Relaxed structures: Fm-3m TiN(100) on Fm-3m CaS(100)

9 cells of TiN(100) on 5 of CaS(100), with [01-1] along [01-3]; the film is strained by +0.1% and +0.1% in the plane and +0.2% along its normal. The learned potential PET-MAD placed the film on the substrate, for up to three pairs of terminations. DFT then relaxed up to 6 Å on each side of the interface, with the rest of the substrate held and the rest of the film rigid, and the same atoms of each slab alone.

The interface (35 Ca, 54 N, 35 S and 54 Ti atoms), relaxed in r2SCAN+rVV10:
178
Lattice="4.0193 8.0386 0 -8.0386 4.0193 0 0 0 44.8" pbc="T T F"
S -2.006 2.008 7.085
S -6.026 6.027 7.085
S -2.006 6.027 7.085
S 2.013 6.027 7.085
S -2.006 10.046 7.085
Ca -4.016 4.017 7.167
Ca 0.003 4.017 7.167
Ca -4.016 8.036 7.167
Ca 0.003 8.036 7.167
Ca -4.016 12.055 7.167
Ca -2.007 2.009 9.925
Ca -6.027 6.028 9.925
Ca -2.007 6.028 9.925
Ca 2.012 6.028 9.925
Ca -2.007 10.047 9.925
S 0 -0.001 9.96
S -4.019 4.019 9.96
S 0 4.019 9.96
S -4.019 8.038 9.96
S 0 8.038 9.96
Ca 0 0 12.783
S -2.01 2.01 12.783
Ca -4.019 4.019 12.783
Ca 0 4.019 12.783
S -6.029 6.029 12.783
S -2.01 6.029 12.783
S 2.01 6.029 12.783
Ca -4.019 8.039 12.783
Ca 0 8.039 12.783
S -2.01 10.048 12.783
S 0 0 15.625
Ca -2.01 2.01 15.625
S -4.019 4.019 15.625
S 0 4.019 15.625
Ca -6.029 6.029 15.625
Ca -2.01 6.029 15.625
Ca 2.01 6.029 15.625
S -4.019 8.039 15.625
S 0 8.039 15.625
Ca -2.01 10.048 15.625
Ca 0 0 18.467
S -2.01 2.01 18.467
Ca -4.019 4.019 18.467
Ca 0 4.019 18.467
S -6.029 6.029 18.467
S -2.01 6.029 18.467
S 2.01 6.029 18.467
Ca -4.019 8.039 18.467
Ca 0 8.039 18.467
S -2.01 10.048 18.467
S 0.003 0.007 21.31
Ca -2.012 2 21.315
S -4.016 4.019 21.309
S -0.003 4.02 21.279
Ca -6.019 6.032 21.314
Ca -2.021 6.035 21.314
Ca 2.011 6.04 21.312
S -4.025 8.042 21.315
S -0.001 8.036 21.313
Ca -2.011 10.046 21.296
Ca 0.01 4.02 24.015
Ca -4.071 4.071 24.119
Ca 3.956 7.991 24.127
Ca 0.043 8.103 24.145
S -2.002 10.051 24.088
S -1.953 1.991 24.186
S -2.041 5.974 24.169
S -6.017 6.087 24.179
S 1.956 6.055 24.164
Ca -3.964 7.984 24.157
N -4.796 4.711 26.991
N 3.266 7.449 26.98
N -3.491 7.474 26.951
N 0.504 8.753 26.964
Ti -1.493 1.443 27.112
N 0.52 2.084 27.083
N -2.133 3.443 27.085
N 1.869 4.727 27.095
Ti -2.761 5.451 27.135
N -0.765 6.087 27.099
Ti -5.521 6.731 27.125
Ti 1.245 6.721 27.148
Ti -4.166 2.719 27.234
Ti -6.798 4.075 27.24
Ti -1.489 8.12 27.226
Ti -4.142 9.47 27.23
N -2.141 10.118 27.177
Ti -0.129 4.088 27.285
N -1.468 1.419 29.154
Ti 0.535 2.057 29.229
N -4.153 2.74 29.188
Ti -2.156 3.408 29.229
N -6.817 4.079 29.19
N -0.127 4.087 29.207
Ti 1.908 4.742 29.232
Ti -4.784 4.786 29.217
N -2.79 5.424 29.16
Ti -0.799 6.119 29.232
N 1.215 6.747 29.163
N -5.501 6.76 29.157
Ti -3.503 7.41 29.211
Ti 3.197 7.468 29.216
N -1.471 8.108 29.185
Ti 0.573 8.75 29.213
N -4.144 9.452 29.186
Ti -2.14 10.104 29.261
Ti -1.477 1.393 31.273
N 0.541 2.078 31.324
Ti -4.134 2.746 31.284
N -2.133 3.417 31.323
Ti -6.829 4.096 31.285
Ti -0.127 4.082 31.293
N -4.817 4.75 31.316
N 1.879 4.752 31.325
Ti -2.818 5.435 31.273
N -0.793 6.09 31.325
Ti -5.471 6.754 31.273
Ti 1.224 6.778 31.274
N -3.474 7.437 31.314
N 3.227 7.432 31.316
Ti -1.464 8.094 31.283
N 0.539 8.775 31.314
Ti -4.156 9.439 31.283
N -2.137 10.114 31.337
N -1.464 1.403 33.385
Ti 0.543 2.075 33.414
N -4.144 2.743 33.385
Ti -2.136 3.415 33.414
N -6.823 4.083 33.385
N -0.124 4.083 33.385
Ti -4.816 4.755 33.414
Ti 1.883 4.755 33.414
N -2.804 5.423 33.385
Ti -0.796 6.094 33.414
N -5.484 6.762 33.385
N 1.215 6.762 33.385
Ti -3.476 7.434 33.414
Ti 3.223 7.434 33.414
N -1.464 8.102 33.385
Ti 0.543 8.774 33.414
N -4.144 9.442 33.385
Ti -2.136 10.114 33.414
Ti -1.466 1.403 35.494
N 0.546 2.073 35.514
Ti -4.146 2.743 35.494
N -2.134 3.413 35.514
Ti -6.825 4.083 35.494
Ti -0.126 4.083 35.494
N -4.814 4.752 35.514
N 1.885 4.752 35.514
Ti -2.806 5.423 35.494
N -0.794 6.092 35.514
Ti -5.485 6.763 35.494
Ti 1.214 6.763 35.494
N -3.474 7.432 35.514
N 3.225 7.432 35.514
Ti -1.466 8.102 35.494
N 0.546 8.771 35.514
Ti -4.145 9.442 35.494
N -2.134 10.111 35.514
Ti 0.545 2.073 37.494
Ti -2.134 3.413 37.494
Ti -4.814 4.753 37.494
Ti 1.885 4.753 37.494
Ti -0.795 6.092 37.494
Ti -3.474 7.432 37.494
Ti 3.225 7.432 37.494
Ti 0.545 8.772 37.494
Ti -2.134 10.112 37.494
N -1.464 1.405 37.675
N -4.143 2.745 37.675
N -6.823 4.084 37.675
N -0.124 4.084 37.675
N -2.804 5.424 37.675
N -5.483 6.764 37.675
N 1.216 6.764 37.675
N -1.464 8.104 37.675
N -4.143 9.443 37.675

The strained slab of Fm-3m TiN(100) alone (54 N and 54 Ti atoms), relaxed in r2SCAN+rVV10:
108
Lattice="4.0193 8.0386 0 -8.0386 4.0193 0 0 0 24" pbc="T T F"
N 0.54 2.075 6.701
N -2.14 3.414 6.701
N -4.819 4.754 6.701
N 1.88 4.754 6.701
N -0.8 6.094 6.701
N -3.479 7.434 6.701
N 3.219 7.434 6.701
N 0.54 8.774 6.701
N -2.14 10.113 6.701
Ti -1.47 1.405 6.869
Ti -4.149 2.745 6.869
Ti -6.829 4.085 6.869
Ti -0.13 4.084 6.869
Ti -2.81 5.424 6.869
Ti -5.489 6.764 6.869
Ti 1.21 6.764 6.869
Ti -1.47 8.104 6.869
Ti -4.149 9.444 6.869
N -1.47 1.405 8.834
N -4.149 2.745 8.834
N -6.829 4.084 8.834
N -0.13 4.085 8.834
N -2.809 5.424 8.834
N -5.489 6.764 8.834
N 1.21 6.764 8.834
N -1.47 8.104 8.834
N -4.149 9.444 8.834
Ti 0.54 2.075 8.896
Ti -2.14 3.414 8.896
Ti -4.819 4.755 8.896
Ti 1.88 4.754 8.896
Ti -0.8 6.095 8.896
Ti -3.48 7.434 8.896
Ti 3.219 7.434 8.896
Ti 0.54 8.774 8.896
Ti -2.139 10.113 8.896
Ti -1.47 1.405 10.938
Ti -4.149 2.745 10.939
Ti -6.829 4.085 10.939
Ti -0.13 4.085 10.939
Ti -2.809 5.425 10.939
Ti -5.489 6.764 10.938
Ti 1.21 6.764 10.939
Ti -1.47 8.104 10.939
Ti -4.149 9.444 10.939
N 0.54 2.075 10.983
N -2.14 3.415 10.983
N -4.819 4.755 10.983
N 1.88 4.755 10.983
N -0.8 6.094 10.983
N -3.479 7.434 10.983
N 3.219 7.434 10.983
N 0.54 8.774 10.983
N -2.14 10.114 10.983
N -1.468 1.404 13.044
N -4.148 2.744 13.044
N -6.827 4.084 13.044
N -0.129 4.084 13.044
N -2.808 5.423 13.044
N -5.488 6.763 13.044
N 1.211 6.763 13.044
N -1.468 8.103 13.044
N -4.148 9.443 13.044
Ti 0.539 2.076 13.074
Ti -2.14 3.416 13.074
Ti -4.82 4.755 13.074
Ti 1.879 4.755 13.074
Ti -0.8 6.095 13.074
Ti -3.48 7.435 13.074
Ti 3.219 7.435 13.074
Ti 0.539 8.775 13.074
Ti -2.14 10.114 13.074
Ti -1.47 1.404 15.153
N 0.541 2.074 15.173
Ti -4.149 2.744 15.153
N -2.138 3.413 15.173
Ti -6.829 4.084 15.153
Ti -0.13 4.084 15.153
N -4.818 4.753 15.173
N 1.881 4.753 15.173
Ti -2.81 5.424 15.153
N -0.798 6.093 15.173
Ti -5.489 6.763 15.153
Ti 1.209 6.763 15.153
N -3.478 7.433 15.173
N 3.221 7.433 15.173
Ti -1.47 8.103 15.153
N 0.541 8.772 15.173
Ti -4.149 9.443 15.153
N -2.138 10.112 15.173
Ti 0.541 2.074 17.154
Ti -2.138 3.414 17.154
Ti -4.818 4.753 17.154
Ti 1.881 4.753 17.154
Ti -0.799 6.093 17.154
Ti -3.478 7.433 17.154
Ti 3.221 7.433 17.154
Ti 0.541 8.773 17.154
Ti -2.138 10.113 17.154
N -1.468 1.406 17.334
N -4.147 2.745 17.334
N -6.827 4.085 17.334
N -0.128 4.085 17.334
N -2.808 5.425 17.334
N -5.487 6.765 17.334
N 1.212 6.765 17.334
N -1.468 8.104 17.334
N -4.147 9.444 17.334
